Relaxed structures: I41/amd Sn(110) on P-3m1 MgO2H2(0001)

4 cells of Sn(110) on 6 of MgO2H2(0001), with [001] along [11-20]; the film is strained by −1.8% and −2.1% in the plane and +1.6% along its normal. The learned potential PET-MAD placed the film on the substrate, for up to three pairs of terminations. DFT then relaxed up to 6 Å on each side of the interface, with the rest of the substrate held and the rest of the film rigid, and the same atoms of each slab alone.

The interface (H48Mg24O48Sn24), relaxed in r2SCAN+rVV10:
144
Lattice="3.1197 0 0 0 16.2106 0 0 0 44.8" pbc="T T F"
H 1.571 0.891 6.968
H 0.011 3.593 6.968
H 1.571 6.295 6.968
H 0.011 8.996 6.968
H 1.571 11.698 6.968
H 0.011 14.4 6.968
O 1.565 0.896 7.923
O 0.005 3.598 7.923
O 1.565 6.3 7.923
O 0.005 9.002 7.923
O 1.565 11.704 7.923
O 0.005 14.405 7.923
Mg 1.564 2.698 8.946
Mg 0.005 5.399 8.946
Mg 1.564 8.101 8.946
Mg 0.005 10.803 8.946
Mg 1.564 13.505 8.946
Mg 0.005 16.206 8.946
O 0.007 1.796 9.993
O 1.567 4.498 9.993
O 0.007 7.2 9.993
O 1.567 9.902 9.993
O 0.007 12.603 9.993
O 1.567 15.305 9.993
H 0.002 1.798 10.952
H 1.562 4.5 10.952
H 0.002 7.202 10.952
H 1.562 9.903 10.952
H 0.002 12.605 10.952
H 1.562 15.307 10.952
H 1.56 0.901 11.573
H 0 3.602 11.573
H 1.56 6.304 11.573
H 0 9.006 11.573
H 1.56 11.708 11.573
H 0 14.409 11.573
O 1.56 0.901 12.537
O 0 3.602 12.537
O 1.56 6.304 12.537
O 0 9.006 12.537
O 1.56 11.708 12.537
O 0 14.409 12.537
Mg 0 0 13.575
Mg 1.56 2.702 13.575
Mg 0 5.404 13.575
Mg 1.56 8.105 13.575
Mg 0 10.807 13.575
Mg 1.56 13.509 13.575
O 0 1.801 14.613
O 1.56 4.503 14.613
O 0 7.205 14.613
O 1.56 9.906 14.613
O 0 12.608 14.613
O 1.56 15.31 14.613
H 0 1.801 15.578
H 1.56 4.503 15.578
H 0 7.205 15.578
H 1.56 9.906 15.578
H 0 12.608 15.578
H 1.56 15.31 15.578
H 1.56 0.901 16.146
H 0 3.602 16.146
H 1.56 6.304 16.146
H 0 9.006 16.146
H 1.56 11.708 16.146
H 0 14.409 16.146
O 1.56 0.901 17.111
O 0 3.602 17.111
O 1.56 6.304 17.111
O 0 9.006 17.111
O 1.56 11.708 17.111
O 0 14.409 17.111
Mg 0 0 18.149
Mg 1.56 2.702 18.149
Mg 0 5.404 18.149
Mg 1.56 8.105 18.149
Mg 0 10.807 18.149
Mg 1.56 13.509 18.149
O 0 1.801 19.187
O 1.56 4.503 19.187
O 0 7.205 19.187
O 1.56 9.906 19.187
O 0 12.608 19.187
O 1.56 15.31 19.187
H 0.002 1.8 20.148
H 1.555 4.503 20.148
H 3.115 7.208 20.148
H 1.558 9.905 20.148
H 0.003 12.608 20.148
H 1.564 15.313 20.148
H 1.566 0.915 20.771
H 3.112 3.594 20.789
H 1.548 6.301 20.768
H 3.113 9.02 20.775
H 1.565 11.7 20.789
H 0.011 14.407 20.764
O 1.568 0.908 21.732
O 3.117 3.6 21.75
O 1.549 6.303 21.729
O 3.111 9.013 21.736
O 0.011 14.409 21.725
O 1.562 11.705 21.75
Mg 0.011 0.002 22.766
Mg 1.561 2.702 22.798
Mg 3.11 5.405 22.776
Mg 1.549 8.107 22.77
Mg 3.118 10.808 22.799
Mg 1.569 13.511 22.774
O 0.004 1.793 23.818
O 1.552 4.511 23.817
O 3.107 7.206 23.794
O 1.555 9.899 23.82
O 0.007 12.619 23.815
O 1.572 15.312 23.791
H 3.048 7.204 24.75
H 1.627 15.311 24.747
H 0.032 1.762 24.775
H 1.519 4.544 24.773
H 1.523 9.869 24.776
H 0.035 12.653 24.771
Sn 2.368 3.137 27.354
Sn 0.88 7.183 27.381
Sn 2.368 11.241 27.354
Sn 0.734 15.293 27.382
Sn 0.864 1.269 29.382
Sn 2.456 5.308 29.384
Sn 0.885 9.373 29.382
Sn 2.406 13.409 29.388
Sn 0.659 3.361 31.527
Sn 2.235 7.414 31.522
Sn 0.673 11.468 31.527
Sn 2.212 15.52 31.522
Sn 2.567 1.452 33.62
Sn 1.007 5.504 33.62
Sn 2.567 9.557 33.62
Sn 1.007 13.61 33.62
Sn 1.786 3.478 35.779
Sn 0.226 7.531 35.779
Sn 1.786 11.584 35.779
Sn 0.226 15.636 35.779
Sn 1.014 1.449 37.813
Sn 2.574 5.502 37.813
Sn 1.014 9.555 37.813
Sn 2.574 13.607 37.813

The strained slab of I41/amd Sn(110) alone (Sn24), relaxed in r2SCAN+rVV10:
24
Lattice="3.1197 0 0 0 16.2106 0 0 0 24" pbc="T T F"
Sn 2.354 3.105 6.776
Sn 0.792 7.158 6.777
Sn 2.351 11.211 6.777
Sn 0.791 15.262 6.778
Sn 0.876 1.236 8.787
Sn 2.429 5.288 8.787
Sn 0.871 9.341 8.788
Sn 2.429 13.393 8.789
Sn 0.66 3.332 10.934
Sn 2.224 7.384 10.935
Sn 0.667 11.436 10.936
Sn 2.216 15.49 10.935
Sn 2.527 1.428 13.019
Sn 0.967 5.48 13.019
Sn 2.527 9.533 13.019
Sn 0.967 13.586 13.019
Sn 1.746 3.454 15.179
Sn 0.186 7.507 15.179
Sn 1.746 11.56 15.179
Sn 0.186 15.612 15.179
Sn 0.974 1.425 17.213
Sn 2.534 5.478 17.213
Sn 0.974 9.531 17.213
Sn 2.534 13.583 17.213
